Relaxed structures: P42/mnm ZnF2(110) on Fm-3m CaTe(100)

2 cells of ZnF2(110) on 2 of CaTe(100), with [1-10] along [001]; the film is strained by +1.5% and −4.0% in the plane and +0.1% along its normal. The learned potential PET-MAD placed the film on the substrate, for up to three pairs of terminations. DFT then relaxed up to 6 Å on each side of the interface, with the rest of the substrate held and the rest of the film rigid, and the same atoms of each slab alone.

The interface (12 Ca, 48 F, 12 Te and 24 Zn atoms), relaxed in r2SCAN+rVV10:
96
Lattice="4.497 4.497 0 -4.497 4.497 0 0 0 50.4" pbc="T T F"
Te -4.494 4.496 6.536
Te 0.003 4.496 6.536
Ca -2.244 2.248 6.7
Ca -2.244 6.745 6.7
Ca -4.49 4.5 9.741
Ca 0.007 4.5 9.741
Te -2.246 2.25 9.793
Te -2.246 6.747 9.793
Te 0 0 12.946
Ca -2.248 2.248 12.946
Ca 2.248 2.248 12.946
Te 0 4.497 12.946
Ca 0 0 16.126
Te -2.248 2.248 16.126
Te 2.248 2.248 16.126
Ca 0 4.497 16.126
Te 4.488 4.488 19.22
Te -0.019 4.478 19.319
Ca 2.228 6.726 19.326
Ca 2.239 2.239 19.386
Ca 4.469 4.469 22.29
Ca -0.039 4.457 22.491
Te 2.248 2.248 22.617
Te 2.201 6.699 22.713
F 0.222 0.225 24.312
F -0.166 4.333 24.682
Zn 2.132 6.632 25.415
F 2.332 4.601 25.78
F 0.102 6.833 25.778
Zn 0.933 3.288 26.019
Zn -1.213 5.434 26.016
F -0.464 1.964 26.122
F -2.536 4.036 26.118
Zn 4.365 4.368 26.096
F 2.12 2.124 27.128
F -0.064 4.437 27.326
F 4.254 4.256 27.997
F 1.992 6.494 27.96
F 0.054 2.287 29.186
F -2.215 4.554 29.187
Zn 3.131 5.446 29.238
Zn 0.945 7.632 29.238
Zn 2.04 2.043 29.266
F 1.807 4.019 29.3
Zn -0.198 4.304 29.298
F -0.482 6.309 29.302
F 4.294 4.298 30.574
F 2.046 6.546 30.574
F 2.047 2.051 31.267
F -0.202 4.3 31.267
F -0.448 1.808 32.574
Zn 0.921 3.175 32.578
F -2.697 4.056 32.574
Zn 4.296 4.298 32.578
F 2.294 4.539 32.581
Zn -1.328 5.424 32.578
Zn 2.047 6.546 32.578
F 0.046 6.787 32.581
F 2.046 2.05 33.888
F -0.203 4.298 33.888
F 4.295 4.3 34.581
F 2.047 6.548 34.581
Zn 2.047 2.049 35.892
F 0.046 2.29 35.895
F 1.8 4.056 35.888
Zn -0.201 4.298 35.892
F -2.203 4.539 35.895
Zn 3.169 5.424 35.892
F -0.448 6.305 35.888
Zn 0.921 7.672 35.892
F 4.294 4.298 37.203
F 2.046 6.546 37.203
F 2.047 2.051 37.895
F -0.202 4.3 37.895
F -0.444 1.808 39.198
Zn 0.924 3.176 39.151
F -2.692 4.057 39.198
F 2.29 4.543 39.195
Zn -1.325 5.424 39.151
F 0.042 6.792 39.195
Zn 4.295 4.3 39.255
Zn 2.047 6.548 39.255
F 2.053 2.055 40.47
F -0.195 4.304 40.47
F 4.295 4.299 41.247
F 2.047 6.548 41.247
Zn 2.052 2.054 42.419
Zn -0.197 4.303 42.419
F 0.089 2.341 42.636
F -2.159 4.589 42.636
F 1.762 4.012 42.653
Zn 3.176 5.423 42.71
F -0.486 6.261 42.653
Zn 0.927 7.672 42.71
F 2.054 6.55 43.834
F -0.194 8.798 43.834

The strained slab of P42/mnm ZnF2(110) alone (48 F and 24 Zn atoms), relaxed in r2SCAN+rVV10:
72
Lattice="4.497 4.497 0 -4.497 4.497 0 0 0 33.6" pbc="T T F"
F 1.909 1.914 7.226
F -0.33 4.173 7.225
F 2.345 4.595 8.171
F 0.091 6.847 8.171
Zn 0.915 3.169 8.33
Zn -1.333 5.418 8.329
F -0.493 1.766 8.637
F -2.736 4.01 8.636
Zn 4.278 4.284 8.62
Zn 2.021 6.524 8.621
F 2.148 2.154 9.775
F -0.098 4.406 9.775
F 4.196 4.202 10.559
F 1.945 6.448 10.56
F 0.011 2.267 11.739
F -2.237 4.515 11.739
Zn 2.03 2.037 11.767
Zn -0.217 4.287 11.766
F 1.774 4.029 11.901
Zn 3.142 5.396 11.875
F -0.476 6.278 11.901
Zn 0.893 7.645 11.875
F 4.275 4.281 13.128
F 2.026 6.53 13.128
F 2.027 2.035 13.82
F -0.221 4.283 13.82
F -0.468 1.791 15.127
Zn 0.901 3.159 15.131
F -2.717 4.04 15.127
Zn 4.276 4.281 15.131
F 2.275 4.522 15.134
Zn -1.347 5.407 15.131
Zn 2.027 6.53 15.131
F 0.026 6.771 15.134
F 2.026 2.033 16.442
F -0.222 4.281 16.442
F 4.276 4.283 17.134
F 2.027 6.532 17.134
Zn 2.027 2.033 18.445
F 0.026 2.274 18.449
F 1.78 4.04 18.442
Zn -0.221 4.281 18.445
F -2.222 4.522 18.449
Zn 3.15 5.407 18.445
F -0.468 6.288 18.442
Zn 0.901 7.656 18.445
F 4.275 4.281 19.756
F 2.026 6.53 19.756
F 2.027 2.035 20.449
F -0.221 4.283 20.449
Zn 0.904 3.159 21.705
F 2.271 4.527 21.749
Zn -1.345 5.408 21.705
F 0.022 6.775 21.749
F -0.463 1.792 21.751
F -2.712 4.04 21.751
Zn 4.276 4.283 21.809
Zn 2.027 6.532 21.809
F 2.033 2.039 23.023
F -0.215 4.287 23.023
F 4.276 4.283 23.8
F 2.027 6.531 23.8
Zn 2.032 2.038 24.972
Zn -0.216 4.286 24.972
F 0.07 2.324 25.189
F 1.743 3.995 25.207
F -2.179 4.573 25.189
F -0.506 6.244 25.207
Zn 3.156 5.407 25.264
Zn 0.908 7.655 25.264
F 4.283 4.285 26.387
F 2.035 6.533 26.387
